Relaxed structures: R32 Ni3S2(10-11) on Pnma NiGe(001)

6 cells of Ni3S2(10-11) on 5 of NiGe(001), with [2-31-1] along [120]; the film is strained by −1.8% and −4.4% in the plane and +3.4% along its normal. The learned potential PET-MAD placed the film on the substrate, for up to three pairs of terminations. DFT then relaxed up to 6 Å on each side of the interface, with the rest of the substrate held and the rest of the film rigid, and the same atoms of each slab alone.

The interface (40 Ge, 94 Ni and 36 S atoms), relaxed in r2SCAN+rVV10:
170
Lattice="-6.8514 5.3152 0 -3.4257 -10.6304 0 0 0 35.84" pbc="T T F"
Ge -9.416 -3.696 6.61
Ge -5.99 -3.696 6.61
Ge -2.564 -3.696 6.61
Ge -5.99 1.619 6.61
Ge -2.564 1.619 6.61
Ni -7.705 -5.191 7.161
Ni -4.279 -5.191 7.161
Ni -7.705 0.124 7.161
Ni -4.279 0.124 7.161
Ni -0.854 0.124 7.161
Ni -4.279 -7.92 7.74
Ni -7.705 -2.604 7.74
Ni -4.279 -2.604 7.74
Ni -0.854 -2.604 7.74
Ni -4.279 2.711 7.74
Ge -5.992 -6.343 8.263
Ge -2.566 -6.343 8.263
Ge -5.992 -1.028 8.263
Ge -2.566 -1.028 8.263
Ge -5.992 4.287 8.263
Ge -4.279 -9.579 9.369
Ge -7.705 -4.264 9.369
Ge -4.279 -4.264 9.369
Ge -7.705 1.052 9.369
Ge -4.279 1.052 9.369
Ni -5.994 -7.984 9.939
Ni -9.419 -2.668 9.939
Ni -5.994 -2.668 9.939
Ni -2.568 -2.668 9.939
Ni -5.994 2.647 9.939
Ni -9.418 -5.35 10.588
Ni -5.992 -5.35 10.588
Ni -2.567 -5.35 10.588
Ni -5.992 -0.034 10.588
Ni -2.567 -0.034 10.588
Ge -7.707 -6.953 11.221
Ge -4.281 -6.953 11.221
Ge -7.707 -1.638 11.221
Ge -4.281 -1.638 11.221
Ge -0.856 -1.638 11.221
Ge -9.424 -3.666 12.221
Ge -5.997 -3.659 12.189
Ge -2.56 -3.676 12.216
Ge -5.967 1.631 12.203
Ge -2.555 1.639 12.197
Ni -7.698 -5.261 12.817
Ni -4.297 -5.272 12.83
Ni -4.253 0.004 12.849
Ni -7.674 0.034 12.853
Ni -0.858 0.026 12.857
Ni -4.297 -7.942 13.484
Ni -7.686 -2.633 13.481
Ni -4.299 -2.628 13.485
Ni -4.259 2.65 13.466
Ni -7.681 2.652 13.474
Ge -5.959 4.287 14.046
Ge -6.02 -6.295 14.101
Ge -2.561 -6.283 14.065
Ge -2.547 -1.062 14.112
Ge -5.983 -1.015 14.146
Ge -4.357 -4.309 15.102
Ge -4.182 0.901 15.121
Ge -4.308 -9.535 15.189
Ge -7.704 -4.287 15.193
Ge -7.693 1.038 15.198
Ni -5.85 2.517 15.54
Ni -9.393 -2.667 15.559
Ni -6.133 -7.952 15.666
Ni -2.674 -2.731 15.687
Ni -5.985 -2.701 15.751
Ni -9.467 -5.408 16.253
Ni -5.993 -5.399 16.431
Ni -2.645 -5.286 16.354
Ni -2.431 -0.184 16.398
Ni -5.922 -0.066 16.459
Ge -0.755 -1.795 16.631
Ge -4.274 -7.017 16.792
Ge -7.745 -1.576 16.788
Ge -7.844 -6.968 17.001
Ge -4.37 -1.897 17.192
Ni -3.982 1.386 17.515
S -3.25 -4.283 18.416
Ni -2.34 -2.238 18.387
Ni -5.442 -3.857 18.535
S -2.058 1.373 18.638
S -5.268 0.053 18.745
Ni -8.963 -5.835 18.809
S -6.733 -5.572 18.788
Ni -7.394 -0.332 18.798
Ni -3.973 -7.72 18.924
S -8.649 -2.232 18.928
S -7.015 3.194 18.955
Ni -4.51 -1.876 19.628
Ni -1.179 -0.335 19.711
Ni -6.234 -7.515 19.816
Ni -7.739 -3.93 19.818
Ni -2.758 -5.782 19.892
Ni -6.237 1.496 19.999
Ni -2.808 -3.451 20.733
S -5.967 -3.009 20.807
S -2.788 -1.246 20.85
S -4.415 -6.688 20.95
Ni -5.998 -5.215 20.892
S -9.539 -4.788 20.854
Ni -7.759 -1.723 20.936
S -7.924 0.505 20.943
Ni -4.477 -8.886 20.974
Ni -4.451 0.164 20.955
S -4.446 2.352 21.037
Ni -6.184 3.684 20.987
S -6.955 -5.62 22.947
Ni -5.687 -3.857 22.92
S -3.531 -3.873 22.929
Ni -2.311 -2.098 22.887
Ni -3.99 -7.444 22.968
Ni -9.136 -5.616 22.951
S -8.664 -2.115 22.965
Ni -7.428 -0.328 22.95
S -5.263 -0.333 22.976
S -1.851 1.414 22.998
Ni -4.008 1.454 22.987
S -7 3.23 22.988
Ni -6.182 -7.394 24.008
Ni -2.756 -5.622 24.008
Ni -7.895 -3.851 24.008
Ni -4.469 -2.079 24.008
Ni -1.044 -0.307 24.008
Ni -6.182 1.465 24.008
Ni -4.429 -8.735 25.061
S -4.42 -6.532 25.058
Ni -6.142 -5.192 25.061
S -9.558 -4.761 25.058
Ni -2.716 -3.42 25.061
S -6.133 -2.989 25.058
Ni -7.855 -1.648 25.061
S -2.707 -1.217 25.058
Ni -4.429 0.123 25.061
S -7.845 0.554 25.058
S -4.42 2.326 25.058
Ni -6.142 3.667 25.061
S -5.242 -9.156 27.108
Ni -3.989 -7.342 27.062
Ni -9.128 -5.57 27.062
S -6.955 -5.613 27.108
Ni -5.702 -3.799 27.062
S -3.529 -3.841 27.108
S -8.668 -2.07 27.108
Ni -2.276 -2.027 27.062
Ni -7.415 -0.255 27.062
S -5.242 -0.298 27.108
Ni -3.989 1.517 27.062
S -6.955 3.246 27.108
Ni -6.163 -7.39 28.181
Ni -2.738 -5.618 28.181
Ni -7.876 -3.847 28.181
Ni -4.45 -2.075 28.181
Ni -1.025 -0.303 28.181
Ni -6.163 1.469 28.181
Ni -4.288 -8.711 29.081
Ni -6.001 -5.168 29.081
Ni -2.575 -3.396 29.081
Ni -7.714 -1.624 29.081
Ni -4.288 0.148 29.081
Ni -6.001 3.691 29.081
S -4.394 -6.573 29.265
S -9.533 -4.801 29.265
S -6.107 -3.029 29.265
S -2.681 -1.258 29.265
S -7.82 0.514 29.265
S -4.394 2.286 29.265

The strained slab of R32 Ni3S2(10-11) alone (54 Ni and 36 S atoms), relaxed in r2SCAN+rVV10:
90
Lattice="-6.8514 5.3152 0 -3.4257 -10.6304 0 0 0 24" pbc="T T F"
S -5.224 -9.136 6.723
S -6.937 -5.593 6.723
S -3.511 -3.821 6.723
S -8.649 -2.049 6.723
S -5.224 -0.278 6.723
S -6.936 3.266 6.723
Ni -3.913 -7.477 6.915
Ni -9.052 -5.705 6.915
Ni -5.626 -3.933 6.915
Ni -2.201 -2.162 6.915
Ni -7.339 -0.39 6.915
Ni -3.913 1.382 6.915
Ni -6.177 -7.367 7.816
Ni -2.752 -5.596 7.816
Ni -7.89 -3.824 7.816
Ni -4.465 -2.052 7.816
Ni -1.039 -0.28 7.816
Ni -6.177 1.491 7.816
Ni -4.46 -8.749 8.928
S -4.426 -6.522 8.893
Ni -6.173 -5.206 8.928
S -9.564 -4.75 8.893
Ni -2.748 -3.434 8.928
S -6.138 -2.978 8.893
Ni -7.886 -1.662 8.928
S -2.713 -1.206 8.893
Ni -4.46 0.109 8.928
S -7.851 0.565 8.893
S -4.426 2.337 8.893
Ni -6.173 3.653 8.928
Ni -3.998 -7.38 10.923
Ni -9.136 -5.609 10.923
Ni -5.71 -3.837 10.923
Ni -2.285 -2.065 10.923
Ni -7.423 -0.293 10.923
Ni -3.998 1.478 10.923
S -5.258 -9.162 10.957
S -6.971 -5.618 10.957
S -3.545 -3.846 10.957
S -8.684 -2.075 10.957
S -5.258 -0.303 10.957
S -6.971 3.241 10.957
Ni -6.182 -7.363 11.989
Ni -2.756 -5.592 11.989
Ni -7.894 -3.82 11.989
Ni -4.469 -2.048 11.989
Ni -1.043 -0.276 11.989
Ni -6.182 1.495 11.989
Ni -4.428 -8.705 13.043
S -4.419 -6.502 13.039
Ni -6.141 -5.161 13.043
S -9.558 -4.73 13.039
Ni -2.716 -3.389 13.043
S -6.132 -2.958 13.039
Ni -7.854 -1.618 13.043
S -2.706 -1.187 13.039
Ni -4.428 0.154 13.043
S -7.845 0.585 13.039
S -4.419 2.357 13.039
Ni -6.141 3.697 13.043
Ni -3.988 -7.311 15.043
Ni -9.127 -5.54 15.043
Ni -5.701 -3.768 15.043
Ni -2.275 -1.996 15.043
Ni -7.414 -0.225 15.043
Ni -3.988 1.547 15.043
S -5.241 -9.126 15.09
S -6.954 -5.582 15.09
S -3.528 -3.81 15.09
S -8.667 -2.039 15.09
S -5.241 -0.267 15.09
S -6.954 3.276 15.09
Ni -6.163 -7.359 16.163
Ni -2.737 -5.587 16.163
Ni -7.876 -3.816 16.163
Ni -4.45 -2.044 16.163
Ni -1.024 -0.272 16.163
Ni -6.163 1.499 16.163
Ni -4.287 -8.68 17.062
Ni -6 -5.137 17.062
Ni -2.575 -3.365 17.062
Ni -7.713 -1.593 17.062
Ni -4.287 0.178 17.062
Ni -6 3.722 17.062
S -4.393 -6.542 17.246
S -9.532 -4.771 17.246
S -6.106 -2.999 17.246
S -2.68 -1.227 17.246
S -7.819 0.545 17.246
S -4.393 2.316 17.246
